Relaxed crystal structures

AgMo6Te6 (C2/m), relaxed in r2SCAN+rVV10:
{"group": "C2/m", "cell": {"a": 17.676, "b": 4.57, "c": 9.269, "beta": 119.44}, "sites": [["Ag", "2a", 0, 0, 0], ["Mo", "4i", 0.1532, 0, 0.3784], ["Mo", "4i", 0.2841, 0, 0.6861], ["Mo", "4i", 0.3143, 0, 0.4341], ["Te", "4i", 0.1148, 0, 0.6389], ["Te", "4i", 0.1822, 0, 0.1006], ["Te", "4i", 0.46, 0, 0.7498]]}

CoMo6Te6 (C2/m), relaxed in r2SCAN+rVV10:
{"group": "C2/m", "cell": {"a": 17.926, "b": 4.548, "c": 9.251, "beta": 123.44}, "sites": [["Co", "2a", 0, 0, 0], ["Mo", "4i", 0.1488, 0, 0.3665], ["Mo", "4i", 0.2887, 0, 0.6941], ["Mo", "4i", 0.3128, 0, 0.4379], ["Te", "4i", 0.118, 0, 0.6342], ["Te", "4i", 0.1699, 0, 0.0839], ["Te", "4i", 0.4688, 0, 0.7726]]}

NiMo6Te6 (C2/m), relaxed in r2SCAN+rVV10:
{"group": "C2/m", "cell": {"a": 17.997, "b": 4.542, "c": 9.293, "beta": 123.43}, "sites": [["Ni", "2a", 0, 0, 0], ["Mo", "4i", 0.1494, 0, 0.3688], ["Mo", "4i", 0.289, 0, 0.6935], ["Mo", "4i", 0.3115, 0, 0.4366], ["Te", "4i", 0.1194, 0, 0.6353], ["Te", "4i", 0.1674, 0, 0.0832], ["Te", "4i", 0.4681, 0, 0.7725]]}

NiMo3Te3 (P21/m), relaxed in r2SCAN+rVV10:
{"group": "P2_1/m", "cell": {"a": 9.016, "b": 4.543, "c": 9.241, "beta": 116.53}, "sites": [["Ni", "2e", 0.1366, 0.25, 0.3362], ["Mo", "2e", 0.3189, 0.25, 0.9663], ["Mo", "2e", 0.5469, 0.25, 0.8592], ["Mo", "2e", 0.6357, 0.25, 0.1746], ["Te", "2e", 0.2108, 0.25, 0.6266], ["Te", "2e", 0.3956, 0.25, 0.2998], ["Te", "2e", 0.8886, 0.25, 0.0733]]}

NiMo3Te3 (C2/m), relaxed in r2SCAN+rVV10:
{"group": "C2/m", "cell": {"a": 17.273, "b": 4.549, "c": 9.191, "beta": 121.24}, "sites": [["Ni", "2a", 0, 0, 0], ["Ni", "2d", 0, 0.5, 0.5], ["Mo", "4i", 0.1472, 0, 0.3717], ["Mo", "4i", 0.2873, 0, 0.6912], ["Mo", "4i", 0.3155, 0, 0.4375], ["Te", "4i", 0.1162, 0, 0.6477], ["Te", "4i", 0.1714, 0, 0.0889], ["Te", "4i", 0.4731, 0, 0.7689]]}

NiMo6Te6 (C2/m), relaxed in r2SCAN+rVV10:
{"group": "C2/m", "cell": {"a": 17.156, "b": 4.55, "c": 9.314, "beta": 119.06}, "sites": [["Ni", "2d", 0, 0.5, 0.5], ["Mo", "4i", 0.1498, 0, 0.3815], ["Mo", "4i", 0.2851, 0, 0.684], ["Mo", "4i", 0.3162, 0, 0.4351], ["Te", "4i", 0.1145, 0, 0.6538], ["Te", "4i", 0.1774, 0, 0.1082], ["Te", "4i", 0.4667, 0, 0.7548]]}

TiMo6Te6 (C2/m), relaxed in r2SCAN+rVV10:
{"group": "C2/m", "cell": {"a": 17.487, "b": 4.547, "c": 9.454, "beta": 120.36}, "sites": [["Ti", "2d", 0, 0.5, 0.5], ["Mo", "4i", 0.1491, 0, 0.3814], ["Mo", "4i", 0.286, 0, 0.6829], ["Mo", "4i", 0.3148, 0, 0.436], ["Te", "4i", 0.1208, 0, 0.6628], ["Te", "4i", 0.1733, 0, 0.1099], ["Te", "4i", 0.4662, 0, 0.7641]]}

CoMo3Te4 (P-1), relaxed in r2SCAN+rVV10:
{"group": "P-1", "cell": {"a": 7.279, "b": 7.186, "c": 7.294, "alpha": 95.93, "beta": 92.46, "gamma": 97.22}, "sites": [["Co", "2i", 0.6807, 0.1126, 0.8412], ["Mo", "2i", 0.2554, 0.411, 0.5436], ["Mo", "2i", 0.5355, 0.2505, 0.4128], ["Mo", "2i", 0.42, 0.5402, 0.2513], ["Te", "2i", 0.3471, 0.11, 0.7199], ["Te", "2i", 0.7242, 0.3791, 0.1119], ["Te", "2i", 0.1261, 0.7171, 0.3923], ["Te", "2i", 0.1906, 0.2035, 0.2001]]}

TiMo2Te4 (C2/m), relaxed in r2SCAN+rVV10:
{"group": "I2/m", "cell": {"a": 6.64, "b": 3.702, "c": 13.469, "beta": 92.9}, "sites": [["Ti", "2a", 0, 0, 0], ["Mo", "4i", 0.9351, 0, 0.2555], ["Te", "4i", 0.3381, 0, 0.3558], ["Te", "4i", 0.346, 0, 0.8926]]}

TiMo2Te4 (P-1), relaxed in r2SCAN+rVV10:
{"group": "P-1", "cell": {"a": 6.704, "b": 7.274, "c": 7.609, "alpha": 76.05, "beta": 66.77, "gamma": 90.5}, "sites": [["Ti", "1a", 0, 0, 0], ["Ti", "1c", 0, 0.5, 0], ["Mo", "2i", 0.6808, 0.9018, 0.5067], ["Mo", "2i", 0.688, 0.3383, 0.5094], ["Te", "2i", 0.9649, 0.8238, 0.7189], ["Te", "2i", 1.0007, 0.3229, 0.7], ["Te", "2i", 0.4389, 0.0436, 0.8], ["Te", "2i", 0.4685, 0.5567, 0.765]]}

NiMo3Te4 (P1), relaxed in r2SCAN+rVV10:
{"group": "P1", "cell": {"a": 7.184, "b": 7.114, "c": 7.152, "alpha": 91.93, "beta": 90.43, "gamma": 93.33}, "sites": [["Ni", "1a", 0.49, 0.095, 0.06], ["Ni", "1a", 0.9143, 0.4239, 0.8066], ["Mo", "1a", 0.231, 0.3325, 0.5454], ["Mo", "1a", 0.52, 0.16, 0.4211], ["Mo", "1a", 0.4051, 0.4553, 0.2316], ["Mo", "1a", 0.7406, 0.4964, 0.4444], ["Mo", "1a", 0.4316, 0.6623, 0.5686], ["Mo", "1a", 0.5526, 0.3698, 0.7434], ["Te", "1a", 0.344, 0.0231, 0.737], ["Te", "1a", 0.7495, 0.3241, 0.0957], ["Te", "1a", 0.1094, 0.6515, 0.3637], ["Te", "1a", 0.6049, 0.8022, 0.2409], ["Te", "1a", 0.2419, 0.5446, 0.8824], ["Te", "1a", 0.8603, 0.1602, 0.5856], ["Te", "1a", 0.1835, 0.1285, 0.2086], ["Te", "1a", 0.7641, 0.7237, 0.7601]]}

NiMo3Te4 (P-1), relaxed in r2SCAN+rVV10:
{"group": "P-1", "cell": {"a": 7.361, "b": 7.126, "c": 7.126, "alpha": 97.47, "beta": 90.88, "gamma": 98.67}, "sites": [["Ni", "2i", 0.6508, 0.1222, 0.7914], ["Mo", "2i", 0.2559, 0.4063, 0.5447], ["Mo", "2i", 0.5371, 0.2375, 0.4157], ["Mo", "2i", 0.4264, 0.5289, 0.2475], ["Te", "2i", 0.3247, 0.1112, 0.7259], ["Te", "2i", 0.7207, 0.3612, 0.099], ["Te", "2i", 0.1244, 0.7012, 0.3967], ["Te", "2i", 0.2057, 0.1757, 0.1979]]}

NiMo3Te3 (C2/m), relaxed in vdW-DF-cx:
{"group": "C2/m", "cell": {"a": 17.02, "b": 4.521, "c": 9.093, "beta": 121.53}, "sites": [["Ni", "2a", 0, 0, 0], ["Ni", "2d", 0, 0.5, 0.5], ["Mo", "4i", 0.1447, 0, 0.3685], ["Mo", "4i", 0.288, 0, 0.6942], ["Mo", "4i", 0.3173, 0, 0.4384], ["Te", "4i", 0.1139, 0, 0.6495], ["Te", "4i", 0.1713, 0, 0.0857], ["Te", "4i", 0.4767, 0, 0.774]]}
